Relaxed structures from a DFT study of an adlayer of CO on Ir(111)

They can include metastable forms and reference structures, such as a clean host or a free molecule. Learned potentials proposed many of the starting structures, and made any amorphous part.

A slab (C6Ir96O6), relaxed in rev-vdW-DF2 with the first 64 atoms held:
108
Lattice="10.9144 0 0 -5.4572 9.4522 0 0 0 27.5" pbc="T T F"
Ir 1.364 0.788 6
Ir 4.093 0.788 6
Ir 6.822 0.788 6
Ir 9.55 0.788 6
Ir 0 3.151 6
Ir 2.729 3.151 6
Ir 5.457 3.151 6
Ir 8.186 3.151 6
Ir -1.364 5.514 6
Ir 1.364 5.514 6
Ir 4.093 5.514 6
Ir 6.822 5.514 6
Ir -2.729 7.877 6
Ir 0 7.877 6
Ir 2.729 7.877 6
Ir 5.457 7.877 6
Ir 0 0 8.228
Ir 2.729 0 8.228
Ir 5.457 0 8.228
Ir 8.186 0 8.228
Ir -1.364 2.363 8.228
Ir 1.364 2.363 8.228
Ir 4.093 2.363 8.228
Ir 6.822 2.363 8.228
Ir -2.729 4.726 8.228
Ir 0 4.726 8.228
Ir 2.729 4.726 8.228
Ir 5.457 4.726 8.228
Ir -4.093 7.089 8.228
Ir -1.364 7.089 8.228
Ir 1.364 7.089 8.228
Ir 4.093 7.089 8.228
Ir 0 1.575 10.456
Ir 2.729 1.575 10.456
Ir 5.457 1.575 10.456
Ir 8.186 1.575 10.456
Ir -1.364 3.938 10.456
Ir 1.364 3.938 10.456
Ir 4.093 3.938 10.456
Ir 6.822 3.938 10.456
Ir -2.729 6.301 10.456
Ir 0 6.301 10.456
Ir 2.729 6.301 10.456
Ir 5.457 6.301 10.456
Ir -4.093 8.665 10.456
Ir -1.364 8.665 10.456
Ir 1.364 8.665 10.456
Ir 4.093 8.665 10.456
Ir 1.364 0.788 12.684
Ir 4.093 0.788 12.684
Ir 6.822 0.788 12.684
Ir 9.55 0.788 12.684
Ir 0 3.151 12.684
Ir 2.729 3.151 12.684
Ir 5.457 3.151 12.684
Ir 8.186 3.151 12.684
Ir -1.364 5.514 12.684
Ir 1.364 5.514 12.684
Ir 4.093 5.514 12.684
Ir 6.822 5.514 12.684
Ir -2.729 7.877 12.684
Ir 0 7.877 12.684
Ir 2.729 7.877 12.684
Ir 5.457 7.877 12.684
Ir 8.191 0.009 14.897
Ir 1.36 2.355 14.887
Ir 4.104 2.355 14.889
Ir 6.845 2.372 14.928
Ir 9.537 2.371 14.929
Ir -0.008 4.723 14.895
Ir 2.732 4.742 14.898
Ir 5.473 4.726 14.893
Ir 8.19 4.712 14.926
Ir -4.081 7.095 14.905
Ir -1.365 7.096 14.904
Ir 1.372 7.082 14.899
Ir 4.09 7.082 14.898
Ir -2.728 9.429 14.926
Ir 0.002 9.448 14.899
Ir -5.453 9.45 14.896
Ir 1.395 3.916 17.047
Ir 5.462 6.301 17.045
Ir 4.098 8.646 17.041
Ir 1.381 8.652 17.044
Ir 0.039 1.575 17.061
Ir 2.736 1.598 17.059
Ir 5.438 1.576 17.055
Ir 4.087 3.913 17.054
Ir -2.718 6.303 17.058
Ir 0.014 6.295 17.05
Ir 8.196 1.531 17.282
Ir -1.313 3.951 17.289
Ir 6.79 3.954 17.304
Ir 2.736 6.289 17.304
Ir -4.107 8.661 17.306
Ir -1.326 8.659 17.302
C 8.202 1.295 19.116
C -1.119 4.07 19.122
C 6.603 4.074 19.137
C 2.744 6.291 19.15
C -4.287 8.652 19.142
C -1.139 8.652 19.139
O 8.207 1.143 20.262
O -0.993 4.147 20.269
O 6.484 4.152 20.284
O 2.75 6.291 20.305
O -4.403 8.65 20.292
O -1.015 8.65 20.288

A slab (C6Ir96O6), relaxed in rev-vdW-DF2 with the first 64 atoms held:
108
Lattice="10.9144 0 0 -5.4572 9.4522 0 0 0 27.5" pbc="T T F"
Ir 1.364 0.788 6
Ir 4.093 0.788 6
Ir 6.822 0.788 6
Ir 9.55 0.788 6
Ir 0 3.151 6
Ir 2.729 3.151 6
Ir 5.457 3.151 6
Ir 8.186 3.151 6
Ir -1.364 5.514 6
Ir 1.364 5.514 6
Ir 4.093 5.514 6
Ir 6.822 5.514 6
Ir -2.729 7.877 6
Ir 0 7.877 6
Ir 2.729 7.877 6
Ir 5.457 7.877 6
Ir 0 0 8.228
Ir 2.729 0 8.228
Ir 5.457 0 8.228
Ir 8.186 0 8.228
Ir -1.364 2.363 8.228
Ir 1.364 2.363 8.228
Ir 4.093 2.363 8.228
Ir 6.822 2.363 8.228
Ir -2.729 4.726 8.228
Ir 0 4.726 8.228
Ir 2.729 4.726 8.228
Ir 5.457 4.726 8.228
Ir -4.093 7.089 8.228
Ir -1.364 7.089 8.228
Ir 1.364 7.089 8.228
Ir 4.093 7.089 8.228
Ir 0 1.575 10.456
Ir 2.729 1.575 10.456
Ir 5.457 1.575 10.456
Ir 8.186 1.575 10.456
Ir -1.364 3.938 10.456
Ir 1.364 3.938 10.456
Ir 4.093 3.938 10.456
Ir 6.822 3.938 10.456
Ir -2.729 6.301 10.456
Ir 0 6.301 10.456
Ir 2.729 6.301 10.456
Ir 5.457 6.301 10.456
Ir -4.093 8.665 10.456
Ir -1.364 8.665 10.456
Ir 1.364 8.665 10.456
Ir 4.093 8.665 10.456
Ir 1.364 0.788 12.684
Ir 4.093 0.788 12.684
Ir 6.822 0.788 12.684
Ir 9.55 0.788 12.684
Ir 0 3.151 12.684
Ir 2.729 3.151 12.684
Ir 5.457 3.151 12.684
Ir 8.186 3.151 12.684
Ir -1.364 5.514 12.684
Ir 1.364 5.514 12.684
Ir 4.093 5.514 12.684
Ir 6.822 5.514 12.684
Ir -2.729 7.877 12.684
Ir 0 7.877 12.684
Ir 2.729 7.877 12.684
Ir 5.457 7.877 12.684
Ir 5.45 0.003 14.927
Ir -1.354 2.375 14.9
Ir 1.371 2.371 14.908
Ir 4.106 2.352 14.899
Ir 6.821 2.352 14.895
Ir -2.718 4.725 14.894
Ir 0.001 4.71 14.924
Ir 2.729 4.723 14.899
Ir 5.458 4.732 14.896
Ir -1.36 7.09 14.9
Ir 1.368 7.087 14.891
Ir 4.108 7.095 14.926
Ir 6.812 7.081 14.9
Ir -2.718 9.446 14.905
Ir 2.733 9.449 14.898
Ir 5.452 9.446 14.908
Ir 8.198 1.573 17.043
Ir 4.107 3.937 17.044
Ir 6.832 3.928 17.037
Ir -2.72 6.298 17.05
Ir 0.02 1.563 17.057
Ir 2.728 1.562 17.062
Ir 0.024 6.306 17.056
Ir 2.715 6.303 17.061
Ir 1.382 8.637 17.064
Ir -4.083 8.669 17.055
Ir 5.475 1.589 17.291
Ir -1.379 3.932 17.3
Ir 1.404 3.931 17.301
Ir 5.483 6.275 17.296
Ir -1.366 8.637 17.291
Ir 4.09 8.683 17.305
C 5.582 1.744 19.129
C -1.559 3.932 19.138
C 1.586 3.918 19.137
C 5.577 6.11 19.133
C -1.456 8.486 19.129
C 4.016 8.839 19.142
O 5.655 1.843 20.278
O -1.676 3.935 20.288
O 1.706 3.91 20.287
O 5.638 5.999 20.282
O -1.512 8.386 20.279
O 3.967 8.94 20.292

A slab (C6Ir96O6), relaxed in rev-vdW-DF2 with the first 64 atoms held:
108
Lattice="10.9144 0 0 -5.4572 9.4522 0 0 0 27.5" pbc="T T F"
Ir 1.364 0.788 6
Ir 4.093 0.788 6
Ir 6.822 0.788 6
Ir 9.55 0.788 6
Ir 0 3.151 6
Ir 2.729 3.151 6
Ir 5.457 3.151 6
Ir 8.186 3.151 6
Ir -1.364 5.514 6
Ir 1.364 5.514 6
Ir 4.093 5.514 6
Ir 6.822 5.514 6
Ir -2.729 7.877 6
Ir 0 7.877 6
Ir 2.729 7.877 6
Ir 5.457 7.877 6
Ir 0 0 8.228
Ir 2.729 0 8.228
Ir 5.457 0 8.228
Ir 8.186 0 8.228
Ir -1.364 2.363 8.228
Ir 1.364 2.363 8.228
Ir 4.093 2.363 8.228
Ir 6.822 2.363 8.228
Ir -2.729 4.726 8.228
Ir 0 4.726 8.228
Ir 2.729 4.726 8.228
Ir 5.457 4.726 8.228
Ir -4.093 7.089 8.228
Ir -1.364 7.089 8.228
Ir 1.364 7.089 8.228
Ir 4.093 7.089 8.228
Ir 0 1.575 10.456
Ir 2.729 1.575 10.456
Ir 5.457 1.575 10.456
Ir 8.186 1.575 10.456
Ir -1.364 3.938 10.456
Ir 1.364 3.938 10.456
Ir 4.093 3.938 10.456
Ir 6.822 3.938 10.456
Ir -2.729 6.301 10.456
Ir 0 6.301 10.456
Ir 2.729 6.301 10.456
Ir 5.457 6.301 10.456
Ir -4.093 8.665 10.456
Ir -1.364 8.665 10.456
Ir 1.364 8.665 10.456
Ir 4.093 8.665 10.456
Ir 1.364 0.788 12.684
Ir 4.093 0.788 12.684
Ir 6.822 0.788 12.684
Ir 9.55 0.788 12.684
Ir 0 3.151 12.684
Ir 2.729 3.151 12.684
Ir 5.457 3.151 12.684
Ir 8.186 3.151 12.684
Ir -1.364 5.514 12.684
Ir 1.364 5.514 12.684
Ir 4.093 5.514 12.684
Ir 6.822 5.514 12.684
Ir -2.729 7.877 12.684
Ir 0 7.877 12.684
Ir 2.729 7.877 12.684
Ir 5.457 7.877 12.684
Ir 2.743 0.007 14.922
Ir 10.908 0.002 14.903
Ir 4.082 2.345 14.902
Ir 6.831 2.35 14.895
Ir 1.364 2.352 14.901
Ir 9.541 2.356 14.932
Ir -2.706 4.71 14.899
Ir -0.001 4.717 14.894
Ir 2.73 4.733 14.892
Ir 5.459 4.722 14.892
Ir -4.089 7.099 14.887
Ir -1.357 7.095 14.893
Ir 1.384 7.091 14.9
Ir 4.082 7.094 14.918
Ir 0.001 9.441 14.906
Ir 2.742 9.447 14.92
Ir 1.374 3.933 17.04
Ir 4.128 3.934 17.049
Ir -2.743 6.302 17.05
Ir 0.01 6.296 17.041
Ir 0.024 1.569 17.06
Ir 5.46 1.583 17.053
Ir 6.808 3.952 17.058
Ir 5.497 6.27 17.06
Ir -4.078 8.641 17.055
Ir 1.365 8.653 17.06
Ir 2.729 1.596 17.299
Ir 8.16 1.579 17.281
Ir -1.346 3.961 17.287
Ir 2.726 6.269 17.289
Ir -1.339 8.633 17.302
Ir 4.138 8.651 17.279
C 7.916 1.571 19.113
C 2.636 1.75 19.136
C -1.201 4.118 19.123
C 2.6 6.095 19.125
C -1.245 8.476 19.138
C 4.386 8.633 19.111
O 7.755 1.567 20.258
O 2.571 1.851 20.286
O -1.098 4.222 20.27
O 2.514 5.976 20.271
O -1.18 8.369 20.287
O 4.555 8.619 20.254

A slab (C6Ir96O6), relaxed in rev-vdW-DF2 with the first 64 atoms held:
108
Lattice="10.9144 0 0 -5.4572 9.4522 0 0 0 27.5" pbc="T T F"
Ir 1.364 0.788 6
Ir 4.093 0.788 6
Ir 6.822 0.788 6
Ir 9.55 0.788 6
Ir 0 3.151 6
Ir 2.729 3.151 6
Ir 5.457 3.151 6
Ir 8.186 3.151 6
Ir -1.364 5.514 6
Ir 1.364 5.514 6
Ir 4.093 5.514 6
Ir 6.822 5.514 6
Ir -2.729 7.877 6
Ir 0 7.877 6
Ir 2.729 7.877 6
Ir 5.457 7.877 6
Ir 0 0 8.228
Ir 2.729 0 8.228
Ir 5.457 0 8.228
Ir 8.186 0 8.228
Ir -1.364 2.363 8.228
Ir 1.364 2.363 8.228
Ir 4.093 2.363 8.228
Ir 6.822 2.363 8.228
Ir -2.729 4.726 8.228
Ir 0 4.726 8.228
Ir 2.729 4.726 8.228
Ir 5.457 4.726 8.228
Ir -4.093 7.089 8.228
Ir -1.364 7.089 8.228
Ir 1.364 7.089 8.228
Ir 4.093 7.089 8.228
Ir 0 1.575 10.456
Ir 2.729 1.575 10.456
Ir 5.457 1.575 10.456
Ir 8.186 1.575 10.456
Ir -1.364 3.938 10.456
Ir 1.364 3.938 10.456
Ir 4.093 3.938 10.456
Ir 6.822 3.938 10.456
Ir -2.729 6.301 10.456
Ir 0 6.301 10.456
Ir 2.729 6.301 10.456
Ir 5.457 6.301 10.456
Ir -4.093 8.665 10.456
Ir -1.364 8.665 10.456
Ir 1.364 8.665 10.456
Ir 4.093 8.665 10.456
Ir 1.364 0.788 12.684
Ir 4.093 0.788 12.684
Ir 6.822 0.788 12.684
Ir 9.55 0.788 12.684
Ir 0 3.151 12.684
Ir 2.729 3.151 12.684
Ir 5.457 3.151 12.684
Ir 8.186 3.151 12.684
Ir -1.364 5.514 12.684
Ir 1.364 5.514 12.684
Ir 4.093 5.514 12.684
Ir 6.822 5.514 12.684
Ir -2.729 7.877 12.684
Ir 0 7.877 12.684
Ir 2.729 7.877 12.684
Ir 5.457 7.877 12.684
Ir 2.726 0.018 14.903
Ir 10.912 0 14.903
Ir -1.352 2.367 14.915
Ir 1.358 2.351 14.931
Ir 4.084 2.363 14.898
Ir 6.832 2.363 14.887
Ir -2.721 4.72 14.892
Ir 0.003 4.707 14.906
Ir 2.727 4.726 14.903
Ir 5.455 4.744 14.903
Ir -1.354 7.089 14.887
Ir 1.377 7.093 14.915
Ir 4.087 7.077 14.931
Ir 6.812 7.089 14.898
Ir 0.008 9.446 14.892
Ir 2.731 9.433 14.906
Ir 5.484 1.592 17.045
Ir -2.702 6.318 17.045
Ir 8.17 1.578 17.05
Ir 1.372 3.937 17.062
Ir 4.118 3.919 17.053
Ir 6.82 3.912 17.055
Ir -0.016 6.304 17.05
Ir -4.068 8.645 17.053
Ir -1.366 8.638 17.055
Ir 4.1 8.663 17.062
Ir -0.002 1.543 17.287
Ir 2.773 1.565 17.296
Ir -1.375 3.964 17.304
Ir 2.727 6.269 17.287
Ir 5.502 6.291 17.296
Ir 1.354 8.69 17.304
C -0.117 1.333 19.119
C 2.978 1.591 19.131
C -1.471 4.122 19.141
C 2.612 6.06 19.119
C 5.707 6.317 19.131
C 1.257 8.848 19.141
O -0.189 1.192 20.264
O 3.115 1.611 20.279
O -1.538 4.228 20.289
O 2.54 5.919 20.264
O 5.844 6.336 20.279
O 1.19 8.954 20.289

A slab (C10Ir96O10), relaxed in rev-vdW-DF2 with the first 64 atoms held:
116
Lattice="10.9144 0 0 -5.4572 9.4522 0 0 0 27.5" pbc="T T F"
Ir 1.364 0.788 6
Ir 4.093 0.788 6
Ir 6.822 0.788 6
Ir 9.55 0.788 6
Ir 0 3.151 6
Ir 2.729 3.151 6
Ir 5.457 3.151 6
Ir 8.186 3.151 6
Ir -1.364 5.514 6
Ir 1.364 5.514 6
Ir 4.093 5.514 6
Ir 6.822 5.514 6
Ir -2.729 7.877 6
Ir 0 7.877 6
Ir 2.729 7.877 6
Ir 5.457 7.877 6
Ir 0 0 8.228
Ir 2.729 0 8.228
Ir 5.457 0 8.228
Ir 8.186 0 8.228
Ir -1.364 2.363 8.228
Ir 1.364 2.363 8.228
Ir 4.093 2.363 8.228
Ir 6.822 2.363 8.228
Ir -2.729 4.726 8.228
Ir 0 4.726 8.228
Ir 2.729 4.726 8.228
Ir 5.457 4.726 8.228
Ir -4.093 7.089 8.228
Ir -1.364 7.089 8.228
Ir 1.364 7.089 8.228
Ir 4.093 7.089 8.228
Ir 0 1.575 10.456
Ir 2.729 1.575 10.456
Ir 5.457 1.575 10.456
Ir 8.186 1.575 10.456
Ir -1.364 3.938 10.456
Ir 1.364 3.938 10.456
Ir 4.093 3.938 10.456
Ir 6.822 3.938 10.456
Ir -2.729 6.301 10.456
Ir 0 6.301 10.456
Ir 2.729 6.301 10.456
Ir 5.457 6.301 10.456
Ir -4.093 8.665 10.456
Ir -1.364 8.665 10.456
Ir 1.364 8.665 10.456
Ir 4.093 8.665 10.456
Ir 1.364 0.788 12.684
Ir 4.093 0.788 12.684
Ir 6.822 0.788 12.684
Ir 9.55 0.788 12.684
Ir 0 3.151 12.684
Ir 2.729 3.151 12.684
Ir 5.457 3.151 12.684
Ir 8.186 3.151 12.684
Ir -1.364 5.514 12.684
Ir 1.364 5.514 12.684
Ir 4.093 5.514 12.684
Ir 6.822 5.514 12.684
Ir -2.729 7.877 12.684
Ir 0 7.877 12.684
Ir 2.729 7.877 12.684
Ir 5.457 7.877 12.684
Ir 8.199 0.01 14.883
Ir 1.372 2.343 14.888
Ir -1.357 2.374 14.922
Ir 4.111 2.354 14.911
Ir 6.823 2.371 14.909
Ir 0.004 4.711 14.869
Ir 2.748 4.732 14.895
Ir 5.449 4.715 14.949
Ir 8.175 4.723 14.894
Ir -1.379 7.09 14.878
Ir 1.381 7.092 14.871
Ir 6.807 7.086 14.907
Ir -2.719 9.441 14.917
Ir 5.459 9.444 14.936
Ir -0.001 9.451 14.889
Ir 4.098 7.085 14.951
Ir 2.741 1.566 17.045
Ir 8.195 1.576 17.043
Ir 1.375 3.933 17.013
Ir -2.715 6.296 17.027
Ir 0.013 6.291 17.005
Ir 1.375 8.655 17.018
Ir 5.466 6.297 17.241
Ir 5.486 1.532 17.255
Ir 0.033 1.609 17.278
Ir 4.059 3.895 17.277
Ir 6.86 3.926 17.273
Ir -1.319 3.98 17.28
Ir 2.669 6.3 17.287
Ir -1.325 8.606 17.277
Ir -4.053 8.662 17.268
Ir 4.055 8.699 17.269
C 5.662 1.314 19.086
C 0.199 1.812 19.109
C 3.783 3.669 19.093
C 6.984 3.89 19.116
C -1.101 4.414 19.07
C 2.266 6.284 19.095
C 5.37 6.287 19.089
C -1.087 8.183 19.067
C -3.933 8.686 19.11
C 3.79 8.908 19.091
O 5.793 1.161 20.224
O 0.316 1.959 20.249
O 3.6 3.507 20.223
O -0.947 4.706 20.178
O 1.994 6.28 20.218
O 5.269 6.28 20.24
O -0.931 7.882 20.172
O 3.608 9.053 20.224
O 7.058 3.866 20.269
O -3.854 8.71 20.263

A slab (C10Ir96O10), relaxed in rev-vdW-DF2 with the first 64 atoms held:
116
Lattice="10.9144 0 0 -5.4572 9.4522 0 0 0 27.5" pbc="T T F"
Ir 1.364 0.788 6
Ir 4.093 0.788 6
Ir 6.822 0.788 6
Ir 9.55 0.788 6
Ir 0 3.151 6
Ir 2.729 3.151 6
Ir 5.457 3.151 6
Ir 8.186 3.151 6
Ir -1.364 5.514 6
Ir 1.364 5.514 6
Ir 4.093 5.514 6
Ir 6.822 5.514 6
Ir -2.729 7.877 6
Ir 0 7.877 6
Ir 2.729 7.877 6
Ir 5.457 7.877 6
Ir 0 0 8.228
Ir 2.729 0 8.228
Ir 5.457 0 8.228
Ir 8.186 0 8.228
Ir -1.364 2.363 8.228
Ir 1.364 2.363 8.228
Ir 4.093 2.363 8.228
Ir 6.822 2.363 8.228
Ir -2.729 4.726 8.228
Ir 0 4.726 8.228
Ir 2.729 4.726 8.228
Ir 5.457 4.726 8.228
Ir -4.093 7.089 8.228
Ir -1.364 7.089 8.228
Ir 1.364 7.089 8.228
Ir 4.093 7.089 8.228
Ir 0 1.575 10.456
Ir 2.729 1.575 10.456
Ir 5.457 1.575 10.456
Ir 8.186 1.575 10.456
Ir -1.364 3.938 10.456
Ir 1.364 3.938 10.456
Ir 4.093 3.938 10.456
Ir 6.822 3.938 10.456
Ir -2.729 6.301 10.456
Ir 0 6.301 10.456
Ir 2.729 6.301 10.456
Ir 5.457 6.301 10.456
Ir -4.093 8.665 10.456
Ir -1.364 8.665 10.456
Ir 1.364 8.665 10.456
Ir 4.093 8.665 10.456
Ir 1.364 0.788 12.684
Ir 4.093 0.788 12.684
Ir 6.822 0.788 12.684
Ir 9.55 0.788 12.684
Ir 0 3.151 12.684
Ir 2.729 3.151 12.684
Ir 5.457 3.151 12.684
Ir 8.186 3.151 12.684
Ir -1.364 5.514 12.684
Ir 1.364 5.514 12.684
Ir 4.093 5.514 12.684
Ir 6.822 5.514 12.684
Ir -2.729 7.877 12.684
Ir 0 7.877 12.684
Ir 2.729 7.877 12.684
Ir 5.457 7.877 12.684
Ir 5.446 0.001 14.896
Ir 8.195 0.006 14.882
Ir 1.363 2.339 14.9
Ir 4.109 2.347 14.911
Ir -1.36 2.375 14.912
Ir 6.83 2.367 14.896
Ir 0.002 4.71 14.868
Ir 2.75 4.724 14.888
Ir 5.468 4.723 14.907
Ir 8.179 4.727 14.894
Ir -1.38 7.098 14.88
Ir 1.38 7.091 14.869
Ir 4.096 7.092 14.944
Ir 6.807 7.092 14.908
Ir -5.45 9.446 14.942
Ir 2.735 0.01 14.955
Ir 8.19 1.576 17.029
Ir 1.38 3.939 17.014
Ir 4.098 3.932 17.037
Ir -2.72 6.299 17.026
Ir 0.015 6.294 17
Ir 1.369 8.645 17.021
Ir -4.077 8.647 17.243
Ir -0.012 1.603 17.267
Ir 2.752 1.615 17.282
Ir 5.501 1.551 17.25
Ir 6.844 3.93 17.277
Ir -1.326 3.99 17.28
Ir 2.677 6.263 17.288
Ir 5.453 6.274 17.267
Ir -1.323 8.601 17.287
Ir 4.04 8.681 17.267
C 5.768 1.327 19.07
C -0.109 1.727 19.108
C 2.852 1.932 19.101
C 6.979 3.89 19.118
C -1.096 4.441 19.064
C 2.317 6.047 19.093
C 5.317 6.188 19.108
C -1.112 8.215 19.087
C -4.02 8.626 19.092
C 3.693 8.769 19.085
O 5.952 1.153 20.198
O 2.934 2.144 20.235
O -0.935 4.746 20.168
O 2.072 5.897 20.212
O -0.977 7.943 20.203
O -3.983 8.632 20.247
O 3.447 8.82 20.214
O -0.18 1.806 20.258
O 7.084 3.866 20.268
O 5.195 6.138 20.256

A slab (C10Ir96O10), relaxed in rev-vdW-DF2 with the first 64 atoms held:
116
Lattice="10.9144 0 0 -5.4572 9.4522 0 0 0 27.5" pbc="T T F"
Ir 1.364 0.788 6
Ir 4.093 0.788 6
Ir 6.822 0.788 6
Ir 9.55 0.788 6
Ir 0 3.151 6
Ir 2.729 3.151 6
Ir 5.457 3.151 6
Ir 8.186 3.151 6
Ir -1.364 5.514 6
Ir 1.364 5.514 6
Ir 4.093 5.514 6
Ir 6.822 5.514 6
Ir -2.729 7.877 6
Ir 0 7.877 6
Ir 2.729 7.877 6
Ir 5.457 7.877 6
Ir 0 0 8.228
Ir 2.729 0 8.228
Ir 5.457 0 8.228
Ir 8.186 0 8.228
Ir -1.364 2.363 8.228
Ir 1.364 2.363 8.228
Ir 4.093 2.363 8.228
Ir 6.822 2.363 8.228
Ir -2.729 4.726 8.228
Ir 0 4.726 8.228
Ir 2.729 4.726 8.228
Ir 5.457 4.726 8.228
Ir -4.093 7.089 8.228
Ir -1.364 7.089 8.228
Ir 1.364 7.089 8.228
Ir 4.093 7.089 8.228
Ir 0 1.575 10.456
Ir 2.729 1.575 10.456
Ir 5.457 1.575 10.456
Ir 8.186 1.575 10.456
Ir -1.364 3.938 10.456
Ir 1.364 3.938 10.456
Ir 4.093 3.938 10.456
Ir 6.822 3.938 10.456
Ir -2.729 6.301 10.456
Ir 0 6.301 10.456
Ir 2.729 6.301 10.456
Ir 5.457 6.301 10.456
Ir -4.093 8.665 10.456
Ir -1.364 8.665 10.456
Ir 1.364 8.665 10.456
Ir 4.093 8.665 10.456
Ir 1.364 0.788 12.684
Ir 4.093 0.788 12.684
Ir 6.822 0.788 12.684
Ir 9.55 0.788 12.684
Ir 0 3.151 12.684
Ir 2.729 3.151 12.684
Ir 5.457 3.151 12.684
Ir 8.186 3.151 12.684
Ir -1.364 5.514 12.684
Ir 1.364 5.514 12.684
Ir 4.093 5.514 12.684
Ir 6.822 5.514 12.684
Ir -2.729 7.877 12.684
Ir 0 7.877 12.684
Ir 2.729 7.877 12.684
Ir 5.457 7.877 12.684
Ir 0.008 0.003 14.907
Ir 2.742 0.011 14.909
Ir 5.447 0.004 14.904
Ir -1.345 2.37 14.902
Ir 1.373 2.366 14.935
Ir 4.093 2.352 14.949
Ir 6.813 2.357 14.885
Ir 0.007 4.701 14.901
Ir 2.741 4.719 14.938
Ir 5.442 4.728 14.898
Ir 8.184 4.717 14.874
Ir -1.355 7.091 14.873
Ir 1.376 7.081 14.876
Ir 4.098 7.073 14.947
Ir 6.81 7.097 14.882
Ir 2.745 9.443 14.882
Ir 8.188 1.572 17.022
Ir 6.837 3.928 17.022
Ir -2.71 6.305 17.012
Ir -0.009 6.301 17.014
Ir -4.071 8.645 17.036
Ir 1.376 8.66 17.028
Ir 4.134 3.938 17.243
Ir 1.348 3.952 17.239
Ir 2.738 1.531 17.266
Ir -0.02 1.566 17.253
Ir 5.531 1.55 17.287
Ir -1.421 3.972 17.294
Ir 2.693 6.327 17.271
Ir 5.536 6.302 17.286
Ir -1.344 8.6 17.281
Ir 4.089 8.672 17.258
C 2.748 1.352 19.105
C 5.903 1.438 19.097
C -0.193 1.625 19.093
C 1.283 3.999 19.087
C 4.26 3.976 19.089
C -1.764 4.201 19.098
C 5.984 6.345 19.084
C 2.313 6.547 19.073
C -1.261 8.206 19.089
C 4.092 8.638 19.107
O 6.154 1.352 20.223
O -0.322 1.691 20.238
O 1.244 4.021 20.241
O 4.34 3.998 20.242
O -2.005 4.364 20.217
O 6.295 6.388 20.197
O 2.031 6.713 20.181
O -1.196 7.928 20.209
O 2.765 1.229 20.255
O 4.115 8.578 20.259

A slab (C10Ir96O10), relaxed in rev-vdW-DF2 with the first 64 atoms held:
116
Lattice="10.9144 0 0 -5.4572 9.4522 0 0 0 27.5" pbc="T T F"
Ir 1.364 0.788 6
Ir 4.093 0.788 6
Ir 6.822 0.788 6
Ir 9.55 0.788 6
Ir 0 3.151 6
Ir 2.729 3.151 6
Ir 5.457 3.151 6
Ir 8.186 3.151 6
Ir -1.364 5.514 6
Ir 1.364 5.514 6
Ir 4.093 5.514 6
Ir 6.822 5.514 6
Ir -2.729 7.877 6
Ir 0 7.877 6
Ir 2.729 7.877 6
Ir 5.457 7.877 6
Ir 0 0 8.228
Ir 2.729 0 8.228
Ir 5.457 0 8.228
Ir 8.186 0 8.228
Ir -1.364 2.363 8.228
Ir 1.364 2.363 8.228
Ir 4.093 2.363 8.228
Ir 6.822 2.363 8.228
Ir -2.729 4.726 8.228
Ir 0 4.726 8.228
Ir 2.729 4.726 8.228
Ir 5.457 4.726 8.228
Ir -4.093 7.089 8.228
Ir -1.364 7.089 8.228
Ir 1.364 7.089 8.228
Ir 4.093 7.089 8.228
Ir 0 1.575 10.456
Ir 2.729 1.575 10.456
Ir 5.457 1.575 10.456
Ir 8.186 1.575 10.456
Ir -1.364 3.938 10.456
Ir 1.364 3.938 10.456
Ir 4.093 3.938 10.456
Ir 6.822 3.938 10.456
Ir -2.729 6.301 10.456
Ir 0 6.301 10.456
Ir 2.729 6.301 10.456
Ir 5.457 6.301 10.456
Ir -4.093 8.665 10.456
Ir -1.364 8.665 10.456
Ir 1.364 8.665 10.456
Ir 4.093 8.665 10.456
Ir 1.364 0.788 12.684
Ir 4.093 0.788 12.684
Ir 6.822 0.788 12.684
Ir 9.55 0.788 12.684
Ir 0 3.151 12.684
Ir 2.729 3.151 12.684
Ir 5.457 3.151 12.684
Ir 8.186 3.151 12.684
Ir -1.364 5.514 12.684
Ir 1.364 5.514 12.684
Ir 4.093 5.514 12.684
Ir 6.822 5.514 12.684
Ir -2.729 7.877 12.684
Ir 0 7.877 12.684
Ir 2.729 7.877 12.684
Ir 5.457 7.877 12.684
Ir 8.206 0.004 14.883
Ir 1.356 2.343 14.904
Ir 4.094 2.36 14.882
Ir 6.836 2.37 14.894
Ir 9.537 2.365 14.943
Ir -0.014 4.711 14.88
Ir 2.735 4.735 14.886
Ir 5.473 4.739 14.906
Ir 8.178 4.715 14.946
Ir -4.086 7.084 14.932
Ir -1.384 7.094 14.899
Ir 1.36 7.082 14.873
Ir 4.097 7.084 14.905
Ir -5.441 9.449 14.908
Ir -0.011 9.45 14.873
Ir 2.73 0.001 14.955
Ir 5.468 1.567 17.014
Ir 1.39 3.947 17.024
Ir 4.086 3.941 17.024
Ir 0.023 6.295 17.015
Ir 1.38 8.647 17.015
Ir 4.078 8.65 17.037
Ir 0.007 1.565 17.246
Ir -2.701 6.293 17.227
Ir -4.086 8.667 17.24
Ir 8.159 1.51 17.276
Ir 2.779 1.627 17.293
Ir -1.313 3.948 17.265
Ir 6.788 3.901 17.278
Ir 2.682 6.294 17.297
Ir 5.413 6.298 17.271
Ir -1.279 8.667 17.291
C 7.939 1.111 19.075
C -0.083 1.515 19.093
C 2.977 1.969 19.101
C 6.576 3.71 19.105
C -0.925 4.128 19.07
C -2.673 6.247 19.078
C 2.303 6.306 19.107
C 5.225 6.338 19.108
C -3.977 8.716 19.087
C -0.882 8.692 19.099
O 7.796 0.828 20.187
O -0.159 1.479 20.245
O 3.117 2.192 20.227
O 6.437 3.579 20.245
O -0.638 4.261 20.181
O -2.675 6.204 20.232
O 2.026 6.318 20.229
O -0.615 8.721 20.224
O -3.865 8.761 20.235
O 5.097 6.372 20.257
